Relaxed structures from a DFT study of Sn on Hf's site next to interstitial O in HfO2 (P21/c); at a 3-fold site of O

They can include metastable forms, forms that only their symmetry keeps from distorting, and reference structures, such as a clean host or a free molecule. Many lattices were held, and may come from another functional. Learned potentials proposed many of the starting structures, and made any amorphous part.

A supercell with the defect (31 Hf, 65 O and 1 Sn atoms), relaxed in r2SCAN:
97
Lattice="1.7293 0 -10.4475 9.3624 0 5.2101 -5.1136 -10.3633 0.0068" pbc="T T T"
O -1.327 -8.64 -9.616
Hf 0.415 -2.384 -9.355
Hf -2.493 -10.164 -8.907
O -0.757 -6.04 -8.645
O 4.337 -0.891 -8.638
O 1.041 -9.031 -7.941
O 1.109 -3.886 -7.948
O 1.578 -6.531 -7.774
O 1.528 -1.353 -7.713
O 3.589 -3.934 -7.378
O -1.758 -9.515 -7.007
Hf 0.009 -5.393 -6.755
Hf 5.097 -5.416 -6.725
Hf 5.09 -0.222 -6.743
Hf 2.214 -7.992 -6.321
Hf 7.297 -2.81 -6.316
O 3.076 -4.735 -6.241
Hf 2.161 -2.755 -6.221
O 4.032 -7.074 -6.091
O -1.183 -6.913 -6.051
O 3.897 -1.705 -5.975
O 0.627 -9.107 -5.334
O 5.745 -9.135 -5.321
O 0.579 -3.905 -5.316
O 5.714 -3.915 -5.334
O 1.127 -6.433 -5.138
O 6.243 -6.425 -5.113
O 6.231 -1.253 -5.117
O 1.102 -1.232 -5.119
O -2.19 -8.607 -4.4
O 2.917 -8.613 -4.394
O 8.041 -3.451 -4.413
Hf -0.443 -7.55 -4.151
O 2.817 -3.258 -4.214
Hf 4.664 -7.572 -4.143
Hf -0.47 -2.369 -4.128
Hf 4.644 -2.349 -4.1
Hf -3.356 -10.125 -3.684
Hf 1.755 -10.145 -3.704
Hf 6.876 -4.959 -3.694
Hf 1.766 -4.944 -3.709
O 3.512 -6.004 -3.483
O -1.629 -6.039 -3.44
O 8.602 -0.855 -3.445
O 3.518 -0.776 -3.429
O 0.191 -9.017 -2.72
O 5.302 -9.034 -2.721
O 0.173 -3.843 -2.722
O 5.307 -3.844 -2.717
O 0.688 -6.514 -2.529
O 5.794 -6.52 -2.505
O 0.675 -1.322 -2.514
O 5.794 -1.331 -2.5
O -2.632 -9.501 -1.779
O 2.492 -9.504 -1.8
O 2.474 -4.371 -1.794
O 7.631 -4.315 -1.803
Hf -0.904 -5.4 -1.553
Hf 4.221 -5.399 -1.537
Hf 4.22 -0.202 -1.525
Hf 9.331 -0.207 -1.54
Hf 1.324 -7.99 -1.102
Hf 6.444 -7.985 -1.09
Hf 1.327 -2.814 -1.125
Hf 6.443 -2.809 -1.091
O -2.063 -6.926 -0.819
O 3.048 -6.916 -0.82
O 3.057 -1.737 -0.841
O 8.161 -1.722 -0.821
O -0.248 -9.097 -0.11
O 4.861 -9.098 -0.108
O -0.265 -3.925 -0.136
O 4.873 -3.933 -0.127
O 0.237 -6.429 0.07
O 5.349 -6.437 0.106
O 0.251 -1.273 0.112
O 5.35 -1.256 0.109
O 2.084 -3.483 0.717
O 2.05 -8.629 0.815
O 7.165 -3.439 0.814
Hf -1.335 -7.564 1.083
Hf 3.776 -7.556 1.086
Hf 3.786 -2.391 1.07
Sn 0.882 -5 1.429
Hf 0.881 -10.153 1.529
Hf 6 -4.965 1.511
O 2.595 -6.042 1.834
O 7.725 -0.853 1.79
O 4.424 -9.022 2.504
O 4.462 -3.855 2.487
O 4.912 -6.518 2.722
O 4.918 -1.345 2.719
O 1.603 -9.552 3.441
O 6.738 -4.332 3.42
Hf 8.469 -0.226 3.693
Hf 5.559 -7.993 4.137
O 7.309 -1.75 4.401

A supercell with the defect (31 Hf, 65 O and 1 Sn atoms), relaxed in HSE06:
97
Lattice="1.7293 0 -10.4475 9.3624 0 5.2101 -5.1136 -10.3633 0.0068" pbc="T T T"
O -1.314 -8.657 -9.634
Hf 0.411 -2.384 -9.358
Hf -2.488 -10.162 -8.907
O -0.769 -6.059 -8.626
O 4.326 -0.906 -8.622
O 1.052 -9.037 -7.951
O 1.124 -3.896 -7.964
O 1.564 -6.536 -7.765
O 1.516 -1.354 -7.706
O 3.593 -3.931 -7.375
O -1.747 -9.498 -7.025
Hf 0.008 -5.395 -6.757
Hf 5.095 -5.42 -6.724
Hf 5.086 -0.222 -6.744
Hf 2.217 -7.994 -6.321
O 3.083 -4.723 -6.269
Hf 7.301 -2.811 -6.317
Hf 2.166 -2.753 -6.221
O 4.022 -7.062 -6.073
O -1.194 -6.895 -6.031
O 3.889 -1.689 -5.961
O 0.637 -9.105 -5.342
O 5.757 -9.133 -5.329
O 0.589 -3.901 -5.327
O 5.725 -3.915 -5.343
O 1.118 -6.433 -5.131
O 6.232 -6.427 -5.105
O 6.22 -1.254 -5.109
O 1.094 -1.234 -5.113
O -2.179 -8.624 -4.417
O 2.927 -8.631 -4.41
O 8.052 -3.47 -4.433
Hf -0.447 -7.548 -4.15
O 2.829 -3.273 -4.233
Hf 4.659 -7.573 -4.143
Hf -0.473 -2.369 -4.13
Hf 4.642 -2.347 -4.099
Hf -3.352 -10.123 -3.684
Hf 1.758 -10.145 -3.703
Hf 6.881 -4.959 -3.694
Hf 1.769 -4.942 -3.707
O 3.501 -6.021 -3.465
O -1.64 -6.055 -3.422
O 8.589 -0.874 -3.426
O 3.505 -0.795 -3.409
O 0.202 -9.019 -2.728
O 5.312 -9.038 -2.728
O 0.185 -3.845 -2.731
O 5.318 -3.845 -2.725
O 0.677 -6.512 -2.519
O 5.784 -6.519 -2.496
O 0.665 -1.32 -2.507
O 5.783 -1.329 -2.491
O -2.621 -9.482 -1.796
O 2.503 -9.486 -1.816
O 2.486 -4.353 -1.811
O 7.645 -4.296 -1.823
Hf -0.908 -5.398 -1.552
Hf 4.218 -5.399 -1.537
Hf 4.216 -0.203 -1.523
Hf 9.326 -0.208 -1.541
Hf 1.328 -7.991 -1.101
Hf 6.448 -7.985 -1.089
Hf 1.33 -2.814 -1.124
Hf 6.448 -2.81 -1.091
O -2.071 -6.908 -0.799
O 3.037 -6.897 -0.801
O 3.044 -1.719 -0.82
O 8.149 -1.703 -0.801
O -0.236 -9.093 -0.118
O 4.872 -9.096 -0.115
O -0.256 -3.92 -0.147
O 4.883 -3.93 -0.135
O 0.23 -6.424 0.084
O 5.338 -6.438 0.115
O 0.239 -1.273 0.12
O 5.338 -1.257 0.117
O 2.091 -3.5 0.701
O 2.061 -8.644 0.799
O 7.177 -3.457 0.794
Hf -1.338 -7.563 1.085
Hf 3.77 -7.553 1.087
Hf 3.779 -2.391 1.07
Sn 0.886 -4.997 1.427
Hf 0.886 -10.153 1.529
Hf 6.005 -4.963 1.51
O 7.714 -0.873 1.808
O 2.579 -6.052 1.851
O 4.435 -9.023 2.496
O 4.473 -3.856 2.478
O 4.9 -6.518 2.73
O 4.907 -1.344 2.727
O 1.615 -9.534 3.422
O 6.749 -4.313 3.401
Hf 8.465 -0.226 3.693
Hf 5.565 -7.993 4.138
O 7.296 -1.731 4.42

A supercell with the defect (31 Hf, 65 O and 1 Sn atoms), relaxed in PBEsol:
97
Lattice="1.7293 0 -10.4475 9.3624 0 5.2101 -5.1136 -10.3633 0.0068" pbc="T T T"
O -1.327 -8.64 -9.617
Hf 0.417 -2.379 -9.354
Hf -2.496 -10.16 -8.907
O -0.76 -6.04 -8.643
O 4.338 -0.887 -8.638
O 1.041 -9.03 -7.939
O 1.103 -3.881 -7.94
O 1.574 -6.535 -7.773
O 1.528 -1.353 -7.715
O 3.588 -3.936 -7.385
O -1.756 -9.517 -7.007
Hf 0.012 -5.396 -6.753
Hf 5.101 -5.419 -6.723
Hf 5.092 -0.227 -6.743
Hf 2.212 -7.996 -6.32
Hf 7.295 -2.814 -6.316
O 3.084 -4.728 -6.244
Hf 2.158 -2.76 -6.221
O 4.028 -7.07 -6.087
O -1.184 -6.914 -6.05
O 3.898 -1.71 -5.977
O 0.627 -9.108 -5.333
O 5.743 -9.135 -5.32
O 0.578 -3.908 -5.312
O 5.716 -3.916 -5.33
O 1.127 -6.432 -5.139
O 6.243 -6.424 -5.114
O 6.23 -1.252 -5.119
O 1.102 -1.232 -5.121
O -2.188 -8.607 -4.401
O 2.919 -8.613 -4.395
O 8.043 -3.451 -4.414
Hf -0.441 -7.546 -4.151
O 2.818 -3.26 -4.214
Hf 4.665 -7.566 -4.141
Hf -0.468 -2.364 -4.127
Hf 4.646 -2.347 -4.099
Hf -3.357 -10.121 -3.685
Hf 1.752 -10.141 -3.705
Hf 6.874 -4.954 -3.694
Hf 1.76 -4.94 -3.706
O 3.507 -6.005 -3.478
O -1.632 -6.039 -3.441
O 8.6 -0.856 -3.443
O 3.516 -0.777 -3.429
O 0.191 -9.017 -2.719
O 5.302 -9.033 -2.719
O 0.172 -3.842 -2.72
O 5.306 -3.843 -2.714
O 0.686 -6.515 -2.53
O 5.794 -6.521 -2.506
O 0.675 -1.322 -2.516
O 5.794 -1.332 -2.502
O -2.63 -9.501 -1.78
O 2.495 -9.505 -1.802
O 2.475 -4.371 -1.793
O 7.633 -4.315 -1.803
Hf -0.905 -5.406 -1.554
Hf 4.223 -5.404 -1.535
Hf 4.223 -0.207 -1.524
Hf 9.333 -0.212 -1.54
Hf 1.322 -7.997 -1.102
Hf 6.442 -7.989 -1.091
Hf 1.325 -2.816 -1.126
Hf 6.441 -2.814 -1.091
O -2.066 -6.927 -0.818
O 3.045 -6.915 -0.818
O 3.056 -1.736 -0.84
O 8.16 -1.722 -0.819
O -0.248 -9.099 -0.108
O 4.863 -9.1 -0.107
O -0.265 -3.925 -0.138
O 4.873 -3.934 -0.124
O 0.231 -6.434 0.065
O 5.349 -6.437 0.103
O 0.25 -1.272 0.11
O 5.352 -1.254 0.107
O 2.089 -3.475 0.716
O 2.053 -8.63 0.813
O 7.166 -3.439 0.813
Hf -1.337 -7.56 1.085
Hf 3.779 -7.553 1.085
Hf 3.79 -2.384 1.071
Sn 0.882 -4.998 1.423
Hf 0.879 -10.147 1.529
Hf 5.997 -4.961 1.51
O 2.601 -6.044 1.837
O 7.722 -0.853 1.791
O 4.425 -9.022 2.505
O 4.463 -3.853 2.49
O 4.913 -6.52 2.721
O 4.919 -1.346 2.717
O 1.607 -9.55 3.438
O 6.739 -4.332 3.418
Hf 8.47 -0.23 3.693
Hf 5.556 -7.999 4.136
O 7.307 -1.75 4.402

A supercell with the defect (31 Hf, 65 O and 1 Sn atoms), relaxed in RPBE:
97
Lattice="1.7293 0 -10.4475 9.3624 0 5.2101 -5.1136 -10.3633 0.0068" pbc="T T T"
O -1.35 -8.606 -9.582
Hf 0.42 -2.383 -9.353
Hf -2.497 -10.165 -8.905
O -0.734 -6.003 -8.681
O 4.359 -0.859 -8.671
O 1.025 -9.021 -7.929
O 1.091 -3.875 -7.929
O 1.598 -6.529 -7.783
O 1.544 -1.355 -7.721
O 3.582 -3.945 -7.365
O -1.78 -9.549 -6.974
Hf 0.009 -5.393 -6.755
Hf 5.106 -5.417 -6.729
Hf 5.092 -0.223 -6.742
Hf 2.213 -7.987 -6.32
Hf 7.296 -2.81 -6.314
O 3.077 -4.744 -6.204
Hf 2.151 -2.755 -6.216
O 4.054 -7.102 -6.129
O -1.161 -6.951 -6.088
O 3.909 -1.73 -5.996
O 0.613 -9.112 -5.325
O 5.729 -9.141 -5.31
O 0.561 -3.912 -5.304
O 5.704 -3.918 -5.323
O 1.136 -6.433 -5.146
O 6.258 -6.421 -5.123
O 6.244 -1.251 -5.128
O 1.11 -1.224 -5.126
O -2.216 -8.569 -4.364
O 2.895 -8.573 -4.361
O 8.02 -3.413 -4.376
Hf -0.441 -7.552 -4.152
O 2.79 -3.225 -4.171
Hf 4.667 -7.57 -4.145
Hf -0.47 -2.367 -4.126
Hf 4.642 -2.353 -4.1
Hf -3.358 -10.126 -3.683
Hf 1.752 -10.146 -3.706
Hf 6.872 -4.957 -3.694
Hf 1.762 -4.947 -3.707
O -1.604 -6.001 -3.478
O 3.532 -5.972 -3.514
O 8.627 -0.816 -3.484
O 3.544 -0.737 -3.464
O 0.177 -9.012 -2.711
O 5.286 -9.027 -2.711
O 0.156 -3.838 -2.711
O 5.291 -3.841 -2.707
O 0.703 -6.519 -2.54
O 5.809 -6.524 -2.517
O 0.687 -1.323 -2.522
O 5.811 -1.336 -2.512
O 2.467 -9.544 -1.766
O 2.45 -4.41 -1.761
O 7.606 -4.353 -1.767
O -2.656 -9.541 -1.742
Hf -0.902 -5.402 -1.556
Hf 4.224 -5.4 -1.538
Hf 4.226 -0.203 -1.527
Hf 9.333 -0.206 -1.541
Hf 1.321 -7.992 -1.102
Hf 6.44 -7.985 -1.091
Hf 1.327 -2.813 -1.128
Hf 6.439 -2.809 -1.09
O -2.042 -6.964 -0.856
O 3.072 -6.955 -0.857
O 3.084 -1.773 -0.88
O 8.185 -1.76 -0.857
O -0.263 -9.104 -0.099
O 4.847 -9.104 -0.099
O -0.28 -3.932 -0.125
O 4.859 -3.938 -0.117
O 0.247 -6.433 0.055
O 5.364 -6.433 0.093
O 0.268 -1.271 0.103
O 5.367 -1.251 0.098
O 2.07 -3.45 0.74
O 2.028 -8.596 0.848
O 7.139 -3.401 0.85
Hf -1.334 -7.563 1.082
Hf 3.781 -7.56 1.083
Hf 3.794 -2.391 1.067
Sn 0.88 -4.999 1.425
Hf 0.876 -10.15 1.531
Hf 5.997 -4.967 1.511
O 2.624 -6.017 1.802
O 7.745 -0.814 1.756
O 4.41 -9.019 2.514
O 4.451 -3.851 2.497
O 4.932 -6.522 2.711
O 4.931 -1.35 2.709
O 1.576 -9.589 3.479
O 6.713 -4.37 3.457
Hf 8.47 -0.225 3.694
Hf 5.555 -7.995 4.138
O 7.334 -1.789 4.365
